Relaxed crystal structures

K2MnSn3O8 (R3m), relaxed in HSE06:
{"group": "R3m", "cell": {"a": 6.355, "c": 19.586}, "sites": [["K", "3a", 0, 0, 0], ["K", "3a", 0, 0, 0.3543], ["Mn", "3a", 0, 0, 0.5195], ["Sn", "9b", 0.166, 0.834, 0.8331], ["O", "3a", 0, 0, 0.222], ["O", "3a", 0, 0, 0.7782], ["O", "9b", 0.1594, 0.8406, 0.1152], ["O", "9b", 0.1791, 0.8209, 0.5554]]}

Na2MnSn3O8 (R3m), relaxed in HSE06:
{"group": "R3m", "cell": {"a": 6.334, "c": 17.135}, "sites": [["Na", "3a", 0, 0, 0], ["Na", "3a", 0, 0, 0.3613], ["Mn", "3a", 0, 0, 0.537], ["Sn", "9b", 0.166, 0.834, 0.8317], ["O", "3a", 0, 0, 0.2294], ["O", "3a", 0, 0, 0.7702], ["O", "9b", 0.1591, 0.8409, 0.1069], ["O", "9b", 0.1814, 0.8186, 0.5638]]}

Na2NiSn3O8 (R3m), relaxed in HSE06:
{"group": "R3m", "cell": {"a": 6.246, "c": 17.436}, "sites": [["Na", "3a", 0, 0, 0], ["Na", "3a", 0, 0, 0.3568], ["Ni", "3a", 0, 0, 0.5142], ["Sn", "9b", 0.1653, 0.8347, 0.834], ["O", "3a", 0, 0, 0.2291], ["O", "3a", 0, 0, 0.7724], ["O", "9b", 0.1634, 0.8366, 0.1089], ["O", "9b", 0.1742, 0.8258, 0.5628]]}

K2Pb3MnO8 (R3m), relaxed in HSE06:
{"group": "R3m", "cell": {"a": 6.604, "c": 19.715}, "sites": [["K", "3a", 0, 0, 0], ["K", "3a", 0, 0, 0.3554], ["Mn", "3a", 0, 0, 0.5212], ["Pb", "9b", 0.1661, 0.8339, 0.8332], ["O", "3a", 0, 0, 0.2245], ["O", "3a", 0, 0, 0.7763], ["O", "9b", 0.1631, 0.8369, 0.1138], ["O", "9b", 0.1744, 0.8256, 0.5575]]}

K2MnGe3O8 (R3m), relaxed in HSE06:
{"group": "R3m", "cell": {"a": 5.901, "c": 19.362}, "sites": [["K", "3a", 0, 0, 0], ["K", "3a", 0, 0, 0.3521], ["Mn", "3a", 0, 0, 0.5168], ["Ge", "9b", 0.1658, 0.8342, 0.8327], ["O", "3a", 0, 0, 0.2196], ["O", "3a", 0, 0, 0.7791], ["O", "9b", 0.1545, 0.8455, 0.1176], ["O", "9b", 0.1858, 0.8142, 0.5518]]}

Rb2MnSn3O8 (R3m), relaxed in HSE06:
{"group": "R3m", "cell": {"a": 6.365, "c": 20.552}, "sites": [["Rb", "3a", 0, 0, 0], ["Rb", "3a", 0, 0, 0.3534], ["Mn", "3a", 0, 0, 0.5168], ["Sn", "9b", 0.1661, 0.8339, 0.8338], ["O", "3a", 0, 0, 0.2201], ["O", "3a", 0, 0, 0.7813], ["O", "9b", 0.1593, 0.8407, 0.1184], ["O", "9b", 0.1787, 0.8213, 0.553]]}

Cs2MnSn3O8 (R3m), relaxed in HSE06:
{"group": "R3m", "cell": {"a": 6.384, "c": 21.662}, "sites": [["Cs", "3a", 0, 0, 0], ["Cs", "3a", 0, 0, 0.3547], ["Mn", "3a", 0, 0, 0.5161], ["Sn", "9b", 0.1662, 0.8338, 0.8357], ["O", "3a", 0, 0, 0.2192], ["O", "3a", 0, 0, 0.7856], ["O", "9b", 0.1592, 0.8408, 0.1228], ["O", "9b", 0.1784, 0.8216, 0.5516]]}
